Relaxed structures: K2Ag2ZrTe4

One point defect at a time was put into K2Ag2ZrTe4: K vacancy; Ag vacancy (site 2 of 2). The perfect cell has 36 atoms. Its lattice was held, and the atoms relaxed.

K2Ag2ZrTe4 (C2), relaxed in r2SCAN:
{"group": "C2", "cell": {"a": 6.47, "b": 14.751, "c": 6.461, "beta": 90.0}, "sites": [["Ag", "2a", 0, 0, 0], ["Ag", "2b", 0, 0.5, 0.5], ["K", "4c", 0.25, 0.75, 0.7501], ["Te", "4c", 0.2423, 0.388, 0.7576], ["Te", "4c", 0.2424, 0.612, 0.2424], ["Zr", "2a", 0, 0.5, 0]]}

K2Ag2ZrTe4 (C2), relaxed in PBEsol:
{"group": "C2", "cell": {"a": 6.365, "b": 14.384, "c": 6.36, "beta": 90.0}, "sites": [["Ag", "2a", 0, 0.0001, 0], ["Ag", "2b", 0, 0.4999, 0.5], ["K", "4c", 0.25, 0.25, 0.2493], ["Te", "4c", 0.2459, 0.6135, 0.2458], ["Te", "4c", 0.2461, 0.3866, 0.7543], ["Zr", "2a", 0, 0.5, 0]]}

K2Ag2ZrTe4 (C2), relaxed in r2SCAN+rVV10:
{"group": "C2", "cell": {"a": 6.398, "b": 14.58, "c": 6.388, "beta": 90.0}, "sites": [["Ag", "2a", 0, 0.0001, 0], ["Ag", "2b", 0, 0.5, 0.5], ["K", "4c", 0.25, 0.25, 0.2513], ["Te", "4c", 0.2447, 0.6136, 0.2447], ["Te", "4c", 0.2449, 0.3864, 0.7554], ["Zr", "2a", 0, 0.5, 0]]}

A neutral K vacancy in K2Ag2ZrTe4 (C2), 36-atom cell, relaxed in r2SCAN (doubtful: the result may have an error that comes from the set-up or the analysis):
35
Lattice="-3.235 -7.3755 -6.4606 -3.235 7.3755 -6.4606 12.9399 0 0" pbc="T T T"
Te 1.66 -1.697 -11.37
Te -1.643 1.652 -11.376
Te -4.8 -1.624 -11.345
Te 4.763 1.632 -11.33
Ag -3.209 0.035 -9.693
Ag 3.204 -0.04 -9.689
K 5.005 3.638 -8.21
K -1.755 3.731 -8.195
Te -1.666 -1.641 -8.056
K 8.196 -3.738 -7.976
K 1.513 -3.635 -7.997
Te 4.799 -1.659 -8.011
Te 8.142 1.63 -8.002
Te 1.675 1.66 -8.035
Zr -0.004 -7.352 -6.461
Zr -3.23 -0.027 -6.45
Ag -0.001 0.003 -6.478
Zr 3.242 0.013 -6.462
Ag 3.23 7.353 -6.461
Zr 6.459 7.362 -6.451
Ag 9.703 -7.338 -6.449
Ag 6.476 -0.007 -6.43
Te 8.137 -1.661 -4.888
Te 1.674 -1.627 -4.897
Te -1.67 1.651 -4.897
Te 4.802 1.666 -4.895
K 1.602 3.696 -4.864
K 4.854 -3.68 -4.837
K 8.103 3.68 -4.816
Ag 3.226 0.015 -3.234
Ag 9.712 -0.015 -3.224
Te 4.776 -1.658 -1.57
Te 8.135 1.641 -1.565
Te 1.675 1.663 -1.574
Te 11.291 -1.634 -1.547

A neutral K vacancy in K2Ag2ZrTe4 (C2), 36-atom cell, relaxed in PBEsol (doubtful: the result may have an error that comes from the set-up or the analysis):
35
Lattice="-3.1826 -7.1921 -6.3597 -3.1826 7.1921 -6.3597 12.7306 0 0" pbc="T T T"
Te 1.612 -1.663 -11.163
Te -1.608 1.636 -11.169
Te -4.748 -1.614 -11.147
Te 4.728 1.614 -11.14
Ag -3.155 0.012 -9.538
Ag 3.165 -0.024 -9.54
K 4.889 3.562 -8.054
K -1.696 3.626 -8.041
K 1.512 -3.561 -7.884
K 8.042 -3.631 -7.876
Te -1.613 -1.634 -7.936
Te 4.752 -1.632 -7.914
Te 1.622 1.638 -7.932
Te 7.992 1.613 -7.913
Zr -0.003 -7.175 -6.359
Ag 9.543 -7.175 -6.359
Zr -3.18 -0.027 -6.352
Ag 0 0.005 -6.374
Zr 3.188 0.012 -6.359
Ag 3.178 7.184 -6.353
Zr 6.359 7.183 -6.354
Ag 6.373 0.005 -6.336
K 4.774 -3.588 -4.759
Te 1.62 -1.611 -4.798
Te 7.976 -1.641 -4.79
Te -1.621 1.625 -4.796
Te 4.745 1.648 -4.795
K 1.575 3.605 -4.775
K 7.969 3.588 -4.757
Ag 3.174 0.011 -3.18
Ag 9.542 -0.009 -3.177
Te 4.737 -1.634 -1.567
Te 11.121 -1.619 -1.561
Te 1.624 1.638 -1.564
Te 7.979 1.629 -1.56

A neutral K vacancy in K2Ag2ZrTe4 (C2), 36-atom cell, relaxed in r2SCAN+rVV10 (doubtful: the result may have an error that comes from the set-up or the analysis):
35
Lattice="-3.1991 -7.2899 -6.388 -3.1991 7.2899 -6.388 12.7963 0 0" pbc="T T T"
Te 1.626 -1.695 -11.228
Te -4.763 -1.629 -11.202
Te 4.732 1.637 -11.197
Te -1.617 1.665 -11.229
Ag -3.168 0.027 -9.581
Ag 3.174 -0.034 -9.582
K 4.919 3.608 -8.1
K -1.707 3.674 -8.084
Te -1.628 -1.652 -7.974
Te 1.645 1.668 -7.956
K 8.074 -3.681 -7.918
K 1.527 -3.607 -7.935
Te 4.762 -1.662 -7.934
Te 8.036 1.63 -7.932
Zr -0.006 -7.262 -6.385
Ag 9.594 -7.261 -6.384
Zr -3.193 -0.029 -6.38
Ag 0 0.007 -6.406
Zr 3.204 0.011 -6.386
Ag 6.407 -0.009 -6.355
Ag 3.192 7.277 -6.381
Zr 6.39 7.276 -6.383
K 4.803 -3.638 -4.776
Te 8.041 -1.672 -4.822
Te 1.632 -1.635 -4.829
Te -1.638 1.658 -4.83
Te 4.764 1.663 -4.82
K 8.011 3.639 -4.766
K 1.585 3.652 -4.792
Ag 3.18 0.013 -3.195
Ag 9.603 -0.014 -3.189
Te 4.738 -1.655 -1.562
Te 11.178 -1.644 -1.552
Te 8.028 1.646 -1.563
Te 1.64 1.674 -1.563

A neutral Ag vacancy (site 2 of 2) in K2Ag2ZrTe4 (C2), 36-atom cell, relaxed in r2SCAN:
{"group": "C2", "cell": {"a": 14.45, "b": 14.751, "c": 12.94, "beta": 116.6}, "sites": [["Ag", "2b", 0, 0.7502, 0.5], ["Ag", "4c", 0.0038, 0.2503, 0.7506], ["Ag", "4c", 0.2477, 0.7554, 0.3732], ["Ag", "4c", 0.2477, 0.7446, 0.8743], ["K", "4c", 0.1221, 0.5022, 0.1851], ["K", "4c", 0.1238, 0.9966, 0.4326], ["K", "4c", 0.1267, 0.0007, 0.9397], ["K", "4c", 0.1291, 0.5001, 0.6931], ["Te", "4c", 0.125, 0.8615, 0.1815], ["Te", "4c", 0.1252, 0.6376, 0.9423], ["Te", "4c", 0.1254, 0.1386, 0.1928], ["Te", "4c", 0.1263, 0.3628, 0.4335], ["Te", "4c", 0.1304, 0.8614, 0.6863], ["Te", "4c", 0.1307, 0.6391, 0.4448], ["Te", "4c", 0.132, 0.3603, 0.9382], ["Te", "4c", 0.1323, 0.1387, 0.6937], ["Zr", "4c", 0.2447, 0.7493, 0.1222], ["Zr", "4c", 0.2476, 0.2506, 0.3738]]}

A neutral Ag vacancy (site 2 of 2) in K2Ag2ZrTe4 (C2), 36-atom cell, relaxed in PBEsol:
{"group": "C2", "cell": {"a": 14.223, "b": 14.384, "c": 12.731, "beta": 116.59}, "sites": [["Ag", "2b", 0, 0.7503, 0.5], ["Ag", "4c", 0.0031, 0.2503, 0.7502], ["Ag", "4c", 0.2472, 0.7554, 0.3727], ["Ag", "4c", 0.248, 0.7448, 0.8745], ["K", "4c", 0.1226, 0.5018, 0.1856], ["K", "4c", 0.1238, 0.9963, 0.4324], ["K", "4c", 0.1277, 0.0015, 0.94], ["K", "4c", 0.1294, 0.5, 0.6934], ["Te", "4c", 0.1219, 0.8618, 0.1801], ["Te", "4c", 0.1224, 0.6374, 0.9403], ["Te", "4c", 0.1242, 0.1367, 0.1905], ["Te", "4c", 0.1253, 0.3643, 0.435], ["Te", "4c", 0.1286, 0.6377, 0.4416], ["Te", "4c", 0.1288, 0.8627, 0.6876], ["Te", "4c", 0.1296, 0.3618, 0.939], ["Te", "4c", 0.13, 0.1375, 0.69], ["Zr", "4c", 0.246, 0.7494, 0.1229], ["Zr", "4c", 0.2479, 0.2504, 0.374]]}

A neutral Ag vacancy (site 2 of 2) in K2Ag2ZrTe4 (C2), 36-atom cell, relaxed in r2SCAN+rVV10:
{"group": "C2", "cell": {"a": 14.289, "b": 14.58, "c": 12.796, "beta": 116.6}, "sites": [["Ag", "2a", 0, 0.25, 0], ["Ag", "4c", 0.0046, 0.7502, 0.2509], ["Ag", "4c", 0.2463, 0.2561, 0.8724], ["Ag", "4c", 0.247, 0.244, 0.3739], ["K", "4c", 0.1216, 0.0003, 0.6848], ["K", "4c", 0.1228, 0.4971, 0.9325], ["K", "4c", 0.127, 0.5023, 0.4398], ["K", "4c", 0.1287, 0.9999, 0.1924], ["Te", "4c", 0.1203, 0.362, 0.6798], ["Te", "4c", 0.1206, 0.1376, 0.4392], ["Te", "4c", 0.124, 0.637, 0.6908], ["Te", "4c", 0.125, 0.864, 0.9344], ["Te", "4c", 0.1296, 0.363, 0.1867], ["Te", "4c", 0.1297, 0.1373, 0.9433], ["Te", "4c", 0.1322, 0.8619, 0.4392], ["Te", "4c", 0.1328, 0.6374, 0.1928], ["Zr", "4c", 0.2427, 0.2495, 0.6213], ["Zr", "4c", 0.2474, 0.7504, 0.8738]]}
